Relaxed structures from a DFT study of the 180° domain wall on (10-10) in wurtzite Al0.500Ga0.500N

They can include metastable forms and reference structures, such as a clean host or a free molecule. Learned potentials proposed many of the starting structures, and made any amorphous part.

The alloy with the wall at one place (54 Al, 54 Ga and 108 N atoms), relaxed in r2SCAN+rVV10:
216
Lattice="10.1654 0 0 0 9.4152 0 -0.0193 1.5693 24.5389" pbc="T T T"
N 2.816 2.274 0.911
Al 4.729 2.267 0.942
N 2.786 8.5 0.922
Al 4.708 8.542 0.947
N 7.849 8.537 0.911
N 7.898 2.298 0.994
Al 9.803 2.285 0.974
N 2.756 5.441 0.96
Ga 4.738 5.405 0.971
N 7.914 5.379 0.978
Al 9.831 5.404 0.97
Ga 9.827 8.526 0.971
N 0.246 0.731 1.814
Ga 2.182 0.692 1.804
N 5.292 0.696 1.786
Ga 7.237 0.694 1.822
Ga 2.152 3.832 1.81
N 5.39 3.797 1.801
Al 7.278 3.842 1.833
Al 2.176 6.983 1.834
Ga 7.259 6.972 1.843
N 0.211 3.837 1.85
N 0.28 6.937 1.88
N 5.314 7.016 1.855
Ga 4.71 0.678 3.647
N 2.794 3.839 3.64
Ga 4.731 3.85 3.637
N 7.882 3.881 3.631
Al 9.778 3.854 3.647
N 2.815 7.01 3.629
Al 4.718 6.98 3.648
N 2.765 0.659 3.663
N 7.848 0.653 3.675
Ga 9.792 0.684 3.658
N 7.909 6.978 3.691
Al 9.801 6.969 3.665
N 0.218 2.307 4.532
Ga 2.157 5.42 4.547
N 5.383 5.449 4.524
Al 2.169 8.53 4.548
N 5.378 8.499 4.534
Ga 2.164 2.263 4.562
N 5.325 2.266 4.556
Ga 7.268 2.28 4.556
N 0.197 5.404 4.558
Al 7.287 5.416 4.56
N 0.271 8.501 4.574
Al 7.272 8.52 4.569
N 2.763 8.574 6.335
N 2.745 2.265 6.42
Ga 4.702 2.278 6.385
N 7.87 2.311 6.398
Ga 9.81 2.273 6.384
N 2.791 5.377 6.378
Ga 4.739 5.411 6.363
N 7.877 5.4 6.37
Al 9.785 5.406 6.361
Ga 4.716 8.527 6.36
N 7.903 8.503 6.355
Al 9.805 8.534 6.361
N 0.216 6.967 7.238
N 0.258 0.651 7.288
Al 2.161 0.684 7.269
N 5.342 0.689 7.266
Ga 7.279 0.69 7.276
Al 2.18 3.843 7.279
N 5.375 3.844 7.307
N 0.287 3.888 7.262
Al 7.264 3.855 7.282
Ga 2.168 6.979 7.275
N 5.377 6.975 7.317
Al 7.278 6.964 7.27
N 2.846 3.842 9.043
N 2.759 0.651 9.058
Ga 4.708 0.692 9.086
N 7.922 0.731 9.111
Al 9.815 0.683 9.083
N 7.827 3.842 9.085
Ga 9.781 3.846 9.085
Al 4.747 3.85 9.085
N 7.846 6.933 9.073
N 2.832 7.014 9.1
Al 4.736 6.962 9.09
Ga 9.794 6.977 9.092
N 0.235 2.238 9.968
Ga 2.179 2.267 9.964
N 5.369 2.296 9.952
Al 7.266 2.273 9.984
N 0.255 5.404 10.038
Ga 2.202 5.409 9.995
N 5.337 5.408 9.997
Al 7.247 5.395 9.993
Al 2.172 8.54 9.991
N 5.33 8.508 9.979
Ga 7.271 8.546 9.999
N 0.269 8.574 10.013
N 2.8 2.266 11.794
Ga 4.752 2.277 11.792
N 7.822 2.272 11.795
Ga 9.778 2.263 11.807
N 2.842 5.433 11.831
Al 4.738 5.404 11.796
N 7.901 5.368 11.771
Al 9.8 5.412 11.812
N 2.758 8.513 11.786
Ga 4.711 8.533 11.81
Al 9.821 8.535 11.807
N 7.923 8.57 11.834
Ga 2.164 3.844 12.711
Al 7.28 3.839 12.703
N 0.212 3.87 12.728
N 5.387 3.877 12.682
N 5.317 6.935 12.72
N 0.279 6.97 12.669
Al 2.179 6.969 12.696
Ga 7.262 6.96 12.695
N 0.21 10.077 12.738
Ga 2.154 10.108 12.708
N 5.394 10.108 12.701
Al 7.287 10.122 12.706
N 2.808 3.79 14.544
Ga 4.742 3.835 14.517
N 7.887 3.835 14.514
Al 9.786 3.829 14.528
N 7.886 6.927 14.535
N 2.83 6.975 14.478
Al 4.723 6.963 14.511
Ga 9.817 6.975 14.527
Ga 4.728 10.126 14.527
Al 9.798 10.118 14.54
N 2.793 10.157 14.544
N 7.906 10.161 14.504
N 0.256 2.272 15.355
Al 2.172 2.271 15.413
N 5.382 2.272 15.426
Al 7.288 2.281 15.4
N 0.244 5.364 15.39
Ga 2.221 5.398 15.406
N 5.361 5.439 15.372
Al 7.275 5.387 15.398
Ga 2.215 8.545 15.409
N 5.304 8.507 15.366
Ga 7.285 8.547 15.368
N 0.22 8.579 15.433
Ga 0.321 2.271 17.307
N 2.31 2.273 17.294
Al 5.43 2.274 17.303
N 7.352 2.302 17.295
Ga 0.323 5.4 17.323
Ga 5.397 5.394 17.311
N 7.388 5.368 17.28
Al 0.356 8.545 17.309
Ga 5.375 8.549 17.303
N 7.345 8.544 17.299
N 2.313 5.398 17.352
N 2.269 8.543 17.363
Al 2.902 3.821 18.177
N 4.794 3.79 18.203
Al 7.946 3.834 18.182
N 9.829 3.831 18.206
Al 2.87 6.973 18.2
N 4.752 6.971 18.191
Ga 7.973 6.966 18.175
N 9.911 7.013 18.18
Al 2.882 10.128 18.173
Ga 7.974 10.12 18.172
N 9.91 10.079 18.174
N 4.768 10.161 18.153
Ga 0.365 3.843 20.019
N 2.317 3.827 19.989
Al 5.414 3.831 19.999
N 7.318 3.874 19.976
Ga 0.354 6.974 20.029
N 2.308 6.972 20.015
Ga 5.426 6.968 20.014
N 7.38 6.974 20.039
Ga 0.369 10.106 20.017
N 2.326 10.126 19.994
Ga 5.412 10.126 19.999
N 7.358 10.076 20.015
Al 2.905 2.271 20.897
N 4.806 2.306 20.93
Ga 7.951 2.276 20.899
N 9.893 2.27 20.919
Al 2.883 5.395 20.886
N 4.771 5.364 20.875
Al 7.967 5.399 20.885
N 4.757 8.548 20.901
Al 7.976 8.54 20.9
Al 2.873 8.552 20.889
N 9.862 5.401 20.958
N 9.868 8.543 20.953
N 7.299 2.233 22.74
N 2.315 2.264 22.706
Al 5.408 2.266 22.733
Al 0.351 5.405 22.743
N 2.244 5.358 22.673
Ga 5.418 5.387 22.712
N 7.357 5.403 22.667
Al 0.345 8.541 22.733
N 2.233 8.595 22.672
Ga 5.429 8.565 22.724
N 7.371 8.579 22.689
Ga 0.369 2.271 22.752
Al 2.883 3.832 23.568
N 4.801 3.804 23.602
Ga 7.944 3.829 23.593
N 9.937 3.871 23.639
Ga 2.825 6.981 23.557
N 4.805 6.976 23.582
Ga 7.967 6.981 23.579
N 9.973 6.976 23.621
Al 2.874 10.112 23.575
N 4.788 10.146 23.607
Al 7.96 10.113 23.579
N 9.873 10.079 23.572
